Relaxed point defects in Mg2SSe (P-6m2)

Each is one defect in a periodic cell, named by the atoms that it adds and removes. Nearby atoms may have rearranged, and its site needn't be the most stable one. Unless it was free, the lattice is the bulk crystal's, which may come from another functional.

One interstitial Mg atom (Mg43S21Se21, charge +1, atomic moments summing to 0.4 μB), relaxed in r2SCAN+rVV10:
85
Lattice="7.468 6.4675 0 9.335 -3.2337 0 3.734 0 -18.8213" pbc="T T T"
Mg 5.361 0.92 -18.734
Mg 11.211 0.081 -17.271
Mg 9.276 3.168 -17.268
Mg 13.053 3.206 -17.265
Mg 16.745 3.235 -17.281
Mg 10.795 6.247 -17.252
Mg 7.69 -0.182 -17.238
Mg 14.9 0.239 -17.223
S 5.563 1.053 -15.967
S 11.154 -2.151 -15.775
S 9.337 1.059 -15.754
S 16.788 1.07 -15.753
S 11.163 4.274 -15.775
S 13.043 1.127 -15.715
S 14.953 4.269 -15.714
Mg 3.74 0.012 -14.268
Mg 7.453 -0.005 -14.239
Mg 11.188 0 -14.206
Mg 14.934 -0.007 -14.23
Mg 9.33 3.235 -14.212
Mg 13.068 3.228 -14.196
Mg 16.797 3.23 -14.209
Se 5.596 -1.064 -12.663
Se 13.073 -1.083 -12.663
Se 7.454 2.148 -12.657
Se 9.335 -1.074 -12.622
Se 11.195 2.158 -12.618
Se 14.937 2.153 -12.611
Se 9.337 5.394 -12.64
Mg 3.725 -0.001 -11.028
Mg 7.462 -0.004 -11.02
Mg 11.192 -0.005 -11.01
Mg 14.929 -0.002 -11.018
Mg 9.326 3.236 -11.015
Mg 13.065 3.231 -11.01
Mg 16.8 3.232 -11.011
Se 11.193 -2.165 -9.406
Se 5.586 1.072 -9.425
Se 9.319 1.07 -9.412
Se 13.059 1.066 -9.411
Se 7.462 4.308 -9.41
Se 11.192 4.311 -9.417
Se 14.924 4.307 -9.41
Mg 3.731 -0.004 -7.806
Mg 7.456 -0.001 -7.813
Mg 11.19 -0.003 -7.806
Mg 5.592 3.232 -7.81
Mg 9.333 3.23 -7.813
Mg 13.062 3.23 -7.808
Mg 16.793 3.232 -7.794
Se 5.6 -1.073 -6.202
Se 9.336 -1.081 -6.162
Se 3.717 2.149 -6.169
Se 7.461 2.16 -6.203
Se 11.201 2.15 -6.213
Se 14.935 2.157 -6.183
Se 9.329 5.402 -6.165
Mg 3.715 -0.005 -4.587
Mg 7.451 0 -4.616
Mg 11.196 -0.009 -4.594
Mg 5.594 3.233 -4.612
Mg 9.334 3.228 -4.626
Mg 13.061 3.231 -4.615
Mg 16.808 3.244 -4.554
S 5.597 1.062 -3.069
S 9.308 1.123 -3.11
S 13.053 1.067 -3.076
S 11.219 4.273 -3.112
S 7.428 -2.153 -3.047
S 7.431 4.28 -3.045
S 1.822 1.049 -2.859
Mg 3.924 -0.162 -1.586
Mg 7.47 0.083 -1.56
Mg 11.17 0.205 -1.6
Mg 16.452 3.047 -1.558
Mg 5.547 3.175 -1.562
Mg 9.32 3.201 -1.565
Mg 13.015 3.236 -1.554
S 5.733 -1.088 -0.005
S 9.32 -0.63 -0.009
S 14.717 2.027 -0.01
S 3.719 2.093 0.001
S 7.402 2.225 -0.001
S 11.223 2.185 -0.007
S 9.738 5.134 -0.006

S in place of one Mg atom (Mg41S22Se21, charge +2), relaxed in r2SCAN+rVV10:
84
Lattice="7.468 6.4675 0 9.335 -3.2337 0 3.734 0 -18.8213" pbc="T T T"
S 9.337 -1.087 -18.816
S 7.469 2.16 -18.815
S 11.214 2.151 -18.817
S 14.939 2.15 -18.805
Mg 3.735 -0.002 -17.345
Mg 7.464 -0.008 -17.334
Mg 11.212 -0.01 -17.334
Mg 14.935 -0.006 -17.326
Mg 9.339 3.238 -17.33
Mg 13.071 3.231 -17.328
Mg 16.806 3.226 -17.329
S 11.19 -2.166 -15.765
S 5.604 1.075 -15.765
S 9.341 1.071 -15.807
S 16.839 1.098 -15.75
S 11.205 4.302 -15.76
S 13.071 1.03 -15.746
S 14.887 4.328 -15.743
Mg 3.731 0.003 -14.346
Mg 11.143 -0.01 -14.304
Mg 14.993 0 -14.309
Mg 7.499 0.055 -14.31
Mg 9.374 3.181 -14.305
Mg 13.047 3.173 -14.305
Mg 16.766 3.282 -14.311
Se 9.303 -1.078 -12.65
Se 7.488 2.181 -12.662
Se 14.956 2.151 -12.661
Se 13.063 -1.133 -12.565
Se 5.546 -1.043 -12.552
Se 11.226 2.13 -12.641
Se 9.391 5.415 -12.542
S 3.732 -0.012 -11.022
Mg 7.5 0.008 -11.035
Mg 11.172 0.013 -11.031
Mg 14.941 0.027 -11.035
Mg 9.324 3.189 -11.025
Mg 13.104 3.201 -11.029
Mg 16.773 3.214 -11.022
Se 11.26 -2.206 -9.494
Se 5.541 1.035 -9.511
Se 11.211 4.36 -9.493
Se 9.323 1.067 -9.396
Se 13.045 1.089 -9.412
Se 7.441 4.271 -9.395
Se 14.97 4.298 -9.402
Mg 7.502 -0.06 -7.745
Mg 3.735 -0.014 -7.696
Mg 11.227 0.043 -7.747
Mg 9.266 3.216 -7.745
Mg 13.14 3.222 -7.744
Mg 16.774 3.161 -7.742
Mg 5.563 3.276 -7.747
Se 5.613 -1.086 -6.19
Se 9.379 -1.104 -6.217
Se 7.432 2.125 -6.21
Se 3.736 2.155 -6.19
Se 11.197 2.194 -6.221
Se 9.336 5.372 -6.189
Se 14.939 2.147 -6.139
Mg 3.734 -0.011 -4.53
Mg 7.473 -0.013 -4.548
Mg 11.204 -0.004 -4.549
Mg 5.599 3.213 -4.534
Mg 9.326 3.221 -4.547
Mg 13.059 3.226 -4.536
Mg 16.813 3.227 -4.538
S 7.47 -2.16 -3.052
S 9.335 1.067 -3.067
S 1.868 1.067 -3.048
S 5.596 1.063 -3.042
S 13.057 1.068 -3.045
S 7.468 4.295 -3.049
S 11.197 4.301 -3.045
Mg 3.734 -0.006 -1.517
Mg 7.468 -0.009 -1.526
Mg 11.204 -0.009 -1.525
Mg 5.603 3.225 -1.521
Mg 9.332 3.228 -1.523
Mg 13.068 3.231 -1.522
Mg 16.803 3.228 -1.53
S 9.338 -1.082 -0.004
S 14.94 2.153 -0.002
S 9.334 5.388 0.002

S in place of one Mg atom (Mg41S22Se21, charge -2), relaxed in r2SCAN+rVV10:
84
Lattice="7.468 6.4675 0 9.335 -3.2337 0 3.734 0 -18.8213" pbc="T T T"
S 13.094 5.372 -18.804
Mg 16.68 3.095 -17.356
Mg 14.976 -0.075 -17.311
Mg 7.579 0.007 -17.293
Mg 11.257 0.19 -17.346
Mg 9.366 3.243 -17.31
Mg 13.086 3.189 -17.282
Mg 4.008 -0.137 -17.001
S 11.232 -2.165 -16.749
S 9.415 1.027 -15.755
S 13.108 1.025 -15.771
S 5.775 1.109 -15.839
S 16.843 1.085 -15.771
S 11.231 4.164 -15.843
S 15.005 4.282 -15.77
S 11.506 -2.328 -14.732
Mg 14.896 -0.115 -14.208
Mg 7.451 -0.019 -14.215
Mg 9.385 3.329 -14.205
Mg 13.054 3.294 -14.226
Mg 11.252 0.034 -14.105
Mg 16.802 3.183 -14.109
Se 7.485 2.153 -12.628
Se 11.206 2.184 -12.595
Se 14.922 2.153 -12.623
Se 13.089 5.381 -12.607
Se 9.3 -1.042 -12.497
Se 13.138 -0.973 -12.411
Se 9.266 5.294 -12.409
Mg 3.733 -0.004 -11.183
Mg 7.42 -0.028 -11.016
Mg 11.229 0.015 -10.968
Mg 14.96 0.028 -10.966
Mg 9.303 3.209 -10.964
Mg 16.795 3.22 -10.97
Mg 13.089 3.286 -11.023
Se 11.201 -2.16 -9.353
Se 5.604 1.062 -9.368
Se 9.327 1.078 -9.362
Se 11.209 4.312 -9.37
Se 13.066 1.116 -9.33
Se 7.438 4.297 -9.311
Se 14.94 4.298 -9.337
Mg 3.734 -0.004 -7.824
Mg 7.461 0.008 -7.788
Mg 11.205 -0.003 -7.787
Mg 5.588 3.228 -7.774
Mg 9.353 3.233 -7.781
Mg 13.062 3.242 -7.778
Mg 16.812 3.241 -7.763
Se 5.604 -1.071 -6.161
Se 9.343 -1.074 -6.155
Se 3.74 2.155 -6.175
Se 7.475 2.158 -6.17
Se 11.206 2.16 -6.167
Se 9.346 5.392 -6.167
Se 14.946 2.16 -6.138
Mg 3.736 0.002 -4.573
Mg 7.475 0.006 -4.569
Mg 11.205 0.001 -4.576
Mg 5.611 3.229 -4.574
Mg 9.336 3.231 -4.57
Mg 13.073 3.236 -4.57
Mg 16.815 3.224 -4.529
S 7.478 -2.159 -3.062
S 1.888 1.057 -3.066
S 5.609 1.084 -3.087
S 9.342 1.092 -3.086
S 13.05 1.065 -3.092
S 7.491 4.303 -3.06
S 11.197 4.299 -3.066
Mg 11.238 -0.007 -1.556
Mg 5.592 3.21 -1.559
Mg 3.736 0.004 -1.537
Mg 7.509 -0.019 -1.543
Mg 9.347 3.246 -1.533
Mg 13.093 3.231 -1.544
Mg 16.796 3.226 -1.423
S 5.555 -1.04 -0.154
S 9.453 -1.011 -0.16
S 14.903 2.035 -0.166
S 7.5 2.151 -0.071
S 11.193 2.143 -0.032
S 3.787 2.151 -0.039

S in place of one Mg atom (Mg41S22Se21, charge -4), relaxed in r2SCAN+rVV10:
84
Lattice="7.468 6.4675 0 9.335 -3.2337 0 3.734 0 -18.8213" pbc="T T T"
S 9.395 -1.078 -18.817
S 11.166 2.194 -18.808
Mg 7.489 0.014 -17.298
Mg 14.992 -0.02 -17.327
Mg 17.424 3.276 -17.348
Mg 9.626 3.666 -17.314
Mg 11.273 0.035 -17.224
Mg 13.151 3.283 -17.225
S 10.418 5.946 -17.127
S 9.345 1.181 -15.778
S 16.885 1.155 -15.769
S 13.23 1.058 -15.743
S 5.801 1.151 -15.709
S 15.007 4.344 -15.737
S 11.034 -1.732 -15.423
S 11.469 3.89 -15.385
Mg 3.731 -0.038 -14.943
Mg 7.539 0.024 -14.271
Mg 15.033 -0.037 -14.28
Mg 9.374 3.232 -14.271
Mg 16.841 3.339 -14.279
Mg 11.216 0.256 -14.176
Mg 13.322 3.182 -14.168
Se 9.381 5.422 -12.663
Se 5.679 -1.061 -12.587
Se 13.129 -1.028 -12.597
Se 7.533 2.192 -12.584
Se 15.034 2.153 -12.571
Se 9.324 -1.022 -12.496
Se 11.247 2.149 -12.436
Mg 3.776 0.02 -11.174
Mg 7.468 -0.001 -11.014
Mg 11.247 -0.009 -11.002
Mg 14.933 -0.023 -11.032
Mg 9.347 3.282 -11.034
Mg 13.125 3.281 -11.011
Mg 16.873 3.252 -11.038
Se 11.206 -2.167 -9.403
Se 5.595 1.071 -9.415
Se 9.316 1.078 -9.366
Se 13.083 1.079 -9.366
Se 7.467 4.315 -9.398
Se 11.199 4.329 -9.417
Se 14.943 4.292 -9.356
Mg 3.711 -0.022 -7.829
Mg 7.453 -0.007 -7.797
Mg 11.163 -0.005 -7.797
Mg 5.584 3.228 -7.797
Mg 9.324 3.235 -7.803
Mg 13.048 3.221 -7.786
Mg 16.793 3.217 -7.746
Se 3.71 2.12 -6.256
Se 5.551 -1.081 -6.232
Se 9.301 -1.106 -6.195
Se 7.42 2.128 -6.224
Se 14.922 2.149 -6.181
Se 11.151 2.157 -6.239
Se 9.299 5.375 -6.2
Mg 11.129 -0.074 -4.605
Mg 3.651 0.003 -4.586
Mg 7.411 -0.044 -4.575
Mg 5.541 3.221 -4.582
Mg 9.249 3.194 -4.575
Mg 13.022 3.209 -4.583
Mg 16.722 3.182 -4.287
S 12.897 0.988 -3.283
S 7.333 -2.105 -3.15
S 11.137 4.288 -3.15
S 5.533 1.026 -3.095
S 1.851 1.055 -3.112
S 9.262 1.063 -3.131
S 7.425 4.171 -3.132
Mg 11.177 0.012 -1.558
Mg 5.518 3.045 -1.572
Mg 12.824 3.305 -1.567
Mg 3.657 -0.014 -1.542
Mg 7.471 -0.043 -1.519
Mg 9.269 3.193 -1.503
S 14.528 1.963 -0.654
Mg 16.69 3.157 -0.479
S 9.336 -0.878 -0.086
S 3.68 2.09 -0.072
S 11.13 2.14 -0.06
S 9.526 5.274 -0.083

S in place of one Mg atom (Mg41S22Se21, charge +1, atomic moments summing to 0.7 μB), relaxed in r2SCAN+rVV10:
84
Lattice="7.468 6.4675 0 9.335 -3.2337 0 3.734 0 -18.8213" pbc="T T T"
Mg 3.733 0.02 -17.321
Mg 7.461 0.02 -17.321
Mg 11.208 0.019 -17.335
Mg 14.937 0.02 -17.327
Mg 9.341 3.26 -17.316
Mg 13.066 3.256 -17.317
Mg 16.805 3.254 -17.317
S 11.184 -2.129 -15.789
S 5.609 1.111 -15.788
S 9.343 1.111 -15.803
S 13.068 1.117 -15.821
S 16.832 1.129 -15.754
S 11.197 4.352 -15.754
S 14.899 4.366 -15.752
Mg 3.729 0.09 -14.296
Mg 7.487 0.092 -14.292
Mg 11.175 0.061 -14.311
Mg 14.963 0.067 -14.307
Mg 9.366 3.24 -14.274
Mg 13.047 3.23 -14.286
Mg 16.781 3.316 -14.292
Se 13.068 -0.943 -12.774
Se 9.312 -1.046 -12.662
Se 7.489 2.21 -12.655
Se 14.952 2.21 -12.656
Se 11.214 2.191 -12.63
Se 5.539 -1.022 -12.544
Se 9.395 5.444 -12.533
Mg 11.212 -0.001 -11.075
Mg 14.915 0.014 -11.075
S 3.733 -0.002 -11.025
Mg 7.498 -0.002 -11.035
Mg 9.357 3.206 -10.981
Mg 13.06 3.222 -10.982
Mg 16.773 3.223 -11.022
Se 11.265 -2.225 -9.508
Se 5.54 1.009 -9.519
Se 9.319 1.01 -9.399
Se 13.058 1.031 -9.422
Se 7.449 4.246 -9.397
Se 14.96 4.265 -9.391
Se 11.206 4.166 -9.278
Mg 3.739 -0.102 -7.753
Mg 7.49 -0.095 -7.762
Mg 11.225 -0.004 -7.769
Mg 16.783 3.128 -7.759
Mg 5.572 3.22 -7.779
Mg 9.314 3.156 -7.742
Mg 13.094 3.161 -7.736
Se 5.62 -1.121 -6.166
Se 9.371 -1.143 -6.21
Se 3.741 2.101 -6.206
Se 7.441 2.094 -6.208
Se 9.331 5.341 -6.169
Se 11.203 2.107 -6.139
Se 14.932 2.109 -6.15
Mg 7.475 -0.04 -4.556
Mg 11.208 -0.044 -4.554
Mg 5.594 3.187 -4.552
Mg 3.736 -0.04 -4.55
Mg 9.327 3.194 -4.548
Mg 13.064 3.197 -4.536
Mg 16.81 3.197 -4.548
S 9.327 1.049 -3.051
S 7.471 -2.181 -3.045
S 13.067 1.047 -3.037
S 1.868 1.053 -3.045
S 5.594 1.053 -3.045
S 7.466 4.281 -3.048
S 11.198 4.286 -3.037
Mg 3.734 -0.008 -1.522
Mg 7.467 -0.007 -1.53
Mg 11.204 -0.01 -1.525
Mg 5.602 3.224 -1.522
Mg 9.333 3.227 -1.521
Mg 13.069 3.224 -1.518
Mg 16.804 3.224 -1.523
S 5.599 -1.07 -0.002
S 9.337 -1.071 -0.009
S 3.735 2.169 0.002
S 7.47 2.168 -0.008
S 11.21 2.167 0.002
S 14.942 2.163 -0.002
S 9.334 5.397 -0.001

S in place of one Mg atom (Mg41S22Se21, charge -1, atomic moments summing to 0.6 μB), relaxed in r2SCAN+rVV10:
84
Lattice="7.468 6.4675 0 9.335 -3.2337 0 3.734 0 -18.8213" pbc="T T T"
S 13.119 5.358 -18.817
Mg 11.256 0.154 -17.367
Mg 16.685 3.116 -17.366
Mg 14.984 -0.069 -17.319
Mg 7.572 0.013 -17.298
Mg 9.377 3.244 -17.327
Mg 13.078 3.168 -17.29
Mg 4.056 -0.166 -17.077
S 11.303 -2.222 -16.597
S 9.406 1.023 -15.754
S 13.088 1.012 -15.756
S 5.77 1.111 -15.841
S 16.842 1.1 -15.762
S 11.231 4.169 -15.847
S 15.002 4.282 -15.759
S 11.649 -2.396 -14.601
Mg 14.918 -0.087 -14.242
Mg 7.419 -0.007 -14.222
Mg 9.382 3.301 -14.245
Mg 13.038 3.3 -14.232
Mg 11.193 0.084 -14.13
Mg 16.74 3.203 -14.123
Se 14.892 2.142 -12.614
Se 7.474 2.172 -12.618
Se 11.189 2.195 -12.592
Se 13.065 5.392 -12.603
Se 9.284 -1.041 -12.528
Se 13.097 -0.996 -12.483
Se 9.246 5.328 -12.48
Mg 3.732 -0.011 -11.131
Mg 7.412 -0.022 -11.01
Mg 11.202 0.02 -10.971
Mg 14.975 0.031 -10.962
Mg 9.322 3.194 -10.955
Mg 16.768 3.248 -10.967
Mg 13.083 3.297 -11.013
Se 11.204 -2.158 -9.379
Se 5.592 1.078 -9.385
Se 9.32 1.074 -9.365
Se 13.073 1.099 -9.367
Se 11.196 4.318 -9.382
Se 7.459 4.313 -9.347
Se 14.933 4.305 -9.341
Mg 3.734 0.002 -7.809
Mg 7.46 0.01 -7.78
Mg 11.207 -0.003 -7.784
Mg 5.597 3.234 -7.771
Mg 9.351 3.234 -7.773
Mg 13.062 3.237 -7.778
Mg 16.817 3.246 -7.761
Se 5.607 -1.072 -6.171
Se 9.342 -1.071 -6.162
Se 3.741 2.158 -6.179
Se 7.478 2.161 -6.176
Se 11.21 2.161 -6.175
Se 14.947 2.162 -6.155
Se 9.349 5.393 -6.17
Mg 3.741 0.002 -4.569
Mg 7.474 0.005 -4.571
Mg 11.208 -0.003 -4.574
Mg 5.614 3.232 -4.574
Mg 9.34 3.233 -4.569
Mg 13.074 3.236 -4.572
Mg 16.818 3.229 -4.534
S 7.479 -2.16 -3.061
S 1.89 1.059 -3.051
S 5.61 1.08 -3.077
S 9.345 1.087 -3.082
S 13.057 1.065 -3.084
S 7.487 4.306 -3.054
S 11.205 4.299 -3.058
Mg 7.504 -0.016 -1.554
Mg 11.224 -0.014 -1.551
Mg 5.592 3.227 -1.556
Mg 13.094 3.225 -1.551
Mg 3.762 -0.005 -1.532
Mg 9.346 3.235 -1.54
Mg 16.802 3.228 -1.446
S 5.593 -1.062 -0.092
S 9.425 -1.032 -0.114
S 7.498 2.147 -0.066
S 14.912 2.073 -0.123
S 11.192 2.134 -0.023
S 3.792 2.151 -0.034

S in place of one Mg atom (Mg41S22Se21, charge -3, atomic moments summing to 0.7 μB), relaxed in r2SCAN+rVV10:
84
Lattice="7.468 6.4675 0 9.335 -3.2337 0 3.734 0 -18.8213" pbc="T T T"
S 9.38 -1.03 -18.814
S 11.19 2.181 -18.818
Mg 17.155 3.167 -17.355
Mg 7.486 -0.03 -17.277
Mg 11.271 0.011 -17.252
Mg 14.95 -0.022 -17.29
Mg 9.378 3.192 -17.257
S 10.204 5.479 -17.333
Mg 13.107 3.264 -17.227
S 5.731 1.092 -15.751
S 13.166 1.046 -15.734
S 9.346 1.11 -15.75
S 16.813 1.074 -15.718
S 15.001 4.303 -15.739
S 11.052 -1.877 -15.574
S 11.441 3.96 -15.411
Mg 3.665 -0.072 -15.045
Mg 14.997 -0.073 -14.253
Mg 16.835 3.292 -14.255
Mg 7.472 -0.013 -14.239
Mg 11.233 0.1 -14.174
Mg 9.381 3.211 -14.207
Mg 13.28 3.179 -14.139
Se 9.381 5.409 -12.667
Se 5.686 -1.084 -12.57
Se 13.118 -1.06 -12.613
Se 15.022 2.137 -12.571
Se 7.524 2.157 -12.588
Se 9.342 -1.047 -12.545
Se 11.247 2.127 -12.495
Mg 3.779 0.001 -11.161
Mg 7.483 -0.019 -11.004
Mg 11.25 -0.01 -11.001
Mg 14.935 -0.027 -11.025
Mg 16.873 3.236 -11.029
Mg 9.354 3.267 -11.026
Mg 13.124 3.263 -10.999
Se 11.218 -2.162 -9.41
Se 5.602 1.081 -9.416
Se 9.333 1.086 -9.378
Se 13.087 1.088 -9.372
Se 7.477 4.32 -9.395
Se 11.206 4.329 -9.42
Se 14.961 4.297 -9.359
Mg 3.724 0.001 -7.826
Mg 7.468 0.008 -7.796
Mg 11.178 0.012 -7.791
Mg 5.599 3.249 -7.797
Mg 13.064 3.245 -7.783
Mg 9.342 3.258 -7.798
Mg 16.81 3.243 -7.742
Se 9.329 -1.069 -6.179
Se 13.061 -1.074 -6.236
Se 5.563 -1.043 -6.234
Se 7.445 2.161 -6.215
Se 11.176 2.182 -6.219
Se 14.938 2.178 -6.175
Se 9.314 5.414 -6.184
Mg 7.428 0.017 -4.59
Mg 11.168 -0.023 -4.585
Mg 3.674 0.058 -4.58
Mg 9.27 3.234 -4.581
Mg 5.565 3.266 -4.584
Mg 13.049 3.262 -4.592
Mg 16.744 3.249 -4.303
S 7.35 -2.019 -3.175
S 12.946 1.05 -3.221
S 11.207 -2.127 -3.052
S 5.556 1.093 -3.074
S 9.306 1.111 -3.089
S 7.46 4.233 -3.11
S 11.138 4.348 -3.144
Mg 5.578 3.16 -1.588
Mg 12.811 3.46 -1.591
Mg 3.708 0.048 -1.531
Mg 7.496 -0.01 -1.532
Mg 11.198 0.058 -1.541
Mg 9.299 3.233 -1.514
S 14.582 2.176 -0.75
Mg 16.803 3.178 -0.549
S 9.564 5.299 -0.055
S 9.351 -0.909 -0.036
S 3.755 2.171 0
S 11.185 2.173 -0.004

Se in place of one Mg atom (Mg41S21Se22, charge -2), loosely relaxed in r2SCAN+rVV10:
84
Lattice="7.468 6.4675 0 9.335 -3.2337 0 3.734 0 -18.8213" pbc="T T T"
Mg 14.868 -0.158 -17.362
Mg 11.226 0.068 -17.441
Mg 16.697 3.121 -17.423
Mg 9.366 3.322 -17.356
Mg 7.436 -0.024 -17.347
Mg 13.034 3.289 -17.334
Se 11.551 -2.43 -16.896
S 9.396 1.034 -15.803
S 13.099 1.023 -15.8
S 16.822 1.069 -15.783
S 14.989 4.272 -15.788
S 5.746 1.084 -15.716
S 11.226 4.163 -15.709
S 11.19 -2.118 -14.786
Mg 3.938 -0.124 -14.477
Mg 14.98 -0.086 -14.26
Mg 7.561 0.002 -14.267
Mg 9.373 3.23 -14.257
Mg 13.086 3.196 -14.277
Mg 11.257 0.205 -14.201
Mg 16.694 3.1 -14.182
Se 13.108 5.374 -12.655
Se 7.528 2.149 -12.613
Se 14.93 2.128 -12.609
Se 11.235 2.161 -12.564
Se 9.31 -1.051 -12.494
Se 13.18 -1.042 -12.499
Se 9.344 5.293 -12.5
Mg 3.75 -0.009 -11.077
Mg 7.477 0.002 -11.008
Mg 11.248 -0.024 -11.006
Mg 14.979 -0.019 -10.992
Mg 9.335 3.216 -10.983
Mg 13.096 3.248 -11.011
Mg 16.836 3.222 -11.006
Se 11.218 -2.17 -9.382
Se 5.622 1.053 -9.396
Se 9.351 1.074 -9.377
Se 13.089 1.084 -9.378
Se 7.465 4.302 -9.371
Se 11.228 4.306 -9.395
Se 14.944 4.293 -9.386
Mg 3.747 -0.01 -7.808
Mg 7.483 -0.004 -7.797
Mg 11.216 -0.001 -7.797
Mg 5.608 3.232 -7.791
Mg 9.357 3.233 -7.791
Mg 13.082 3.227 -7.789
Mg 16.816 3.231 -7.77
Se 5.612 -1.072 -6.203
Se 9.347 -1.084 -6.191
Se 3.749 2.151 -6.216
Se 7.475 2.155 -6.214
Se 11.213 2.16 -6.217
Se 14.954 2.163 -6.177
Se 9.345 5.394 -6.197
Mg 3.728 0.007 -4.583
Mg 7.475 -0.005 -4.592
Mg 11.198 -0.009 -4.602
Mg 5.621 3.236 -4.593
Mg 9.325 3.238 -4.589
Mg 13.075 3.242 -4.595
Mg 16.807 3.227 -4.471
S 9.325 1.122 -3.151
S 13.026 1.052 -3.16
S 7.452 -2.15 -3.1
S 1.892 1.064 -3.101
S 5.595 1.086 -3.111
S 7.477 4.293 -3.092
S 11.205 4.295 -3.131
Mg 3.687 -0.033 -1.55
Mg 7.473 0.016 -1.6
Mg 11.237 0.033 -1.6
Mg 5.557 3.177 -1.596
Mg 13.042 3.24 -1.591
Mg 9.341 3.267 -1.554
Mg 16.791 3.213 -1.209
S 9.409 -0.913 -0.279
S 14.796 1.999 -0.276
S 5.536 -1.028 -0.157
S 7.456 2.18 -0.055
S 9.394 5.336 -0.065
S 3.726 2.138 -0.027
S 11.165 2.149 -0.049

Se in place of one Mg atom (Mg41S21Se22, charge -4), loosely relaxed in r2SCAN+rVV10:
84
Lattice="7.468 6.4675 0 9.335 -3.2337 0 3.734 0 -18.8213" pbc="T T T"
Mg 11.162 -0.096 -17.365
Mg 12.97 3.23 -17.363
Mg 14.682 -0.396 -17.27
Se 4.408 0.48 -17.328
Mg 16.784 3.215 -17.296
Mg 9.283 3.253 -17.273
Mg 6.88 -0.031 -17.238
S 13.101 1.03 -15.784
S 14.857 4.309 -15.775
S 10.98 -2.052 -15.654
S 9.408 1.072 -15.744
S 16.845 1.148 -15.718
S 11.173 4.096 -15.665
S 6.089 1.314 -15.13
Mg 3.865 0.081 -14.946
Mg 11.239 0.028 -14.286
Mg 13.041 3.243 -14.276
Mg 7.717 -0.066 -14.2
Mg 15.031 0.183 -14.19
Mg 9.343 3.192 -14.235
Mg 16.842 3.255 -14.24
Se 5.674 -1.081 -12.588
Se 13.116 -1.01 -12.601
Se 11.267 2.154 -12.556
Se 14.987 2.217 -12.589
Se 9.389 5.425 -12.61
Se 9.393 -1.061 -12.517
Se 7.62 2.245 -12.393
Mg 3.796 0.043 -11.17
Mg 7.498 0.021 -11.017
Mg 11.287 0.021 -11.022
Mg 14.976 0.01 -11.022
Mg 16.89 3.217 -11.014
Mg 9.418 3.309 -10.989
Mg 13.106 3.295 -11.033
Se 11.238 -2.148 -9.388
Se 5.614 1.086 -9.405
Se 9.382 1.077 -9.355
Se 13.111 1.1 -9.39
Se 11.236 4.342 -9.395
Se 14.973 4.319 -9.378
Se 7.493 4.352 -9.344
Mg 3.745 0.016 -7.816
Mg 7.5 0.011 -7.806
Mg 11.208 0.006 -7.79
Mg 5.614 3.247 -7.795
Mg 9.365 3.239 -7.79
Mg 13.095 3.241 -7.795
Mg 16.817 3.25 -7.748
Se 9.343 -1.095 -6.183
Se 5.603 -1.049 -6.246
Se 3.74 2.16 -6.209
Se 7.456 2.156 -6.236
Se 11.226 2.161 -6.242
Se 14.942 2.163 -6.184
Se 9.329 5.402 -6.189
Mg 3.685 -0.017 -4.562
Mg 7.447 -0.034 -4.593
Mg 11.19 -0.027 -4.571
Mg 5.597 3.246 -4.57
Mg 13.061 3.243 -4.587
Mg 9.301 3.254 -4.592
Mg 16.753 3.217 -4.348
S 9.308 1.118 -3.272
S 11.23 4.262 -3.205
S 7.349 -2.153 -3.132
S 12.999 1.035 -3.123
S 1.861 1.066 -3.079
S 5.517 1.07 -3.116
S 7.389 4.23 -3.122
Mg 7.171 0.018 -1.587
Mg 9.286 2.943 -1.578
Mg 3.679 -0.101 -1.508
Mg 11.185 -0.007 -1.515
Mg 5.497 3.25 -1.513
Mg 12.965 3.203 -1.517
Mg 16.767 3.25 -0.81
S 9.082 -0.682 -0.448
S 9.476 4.978 -0.39
S 14.699 2.057 -0.101
S 5.511 -1.125 -0.028
S 11.168 2.05 0.001
S 3.643 2.067 -0.012
S 7.306 2.159 -0.03
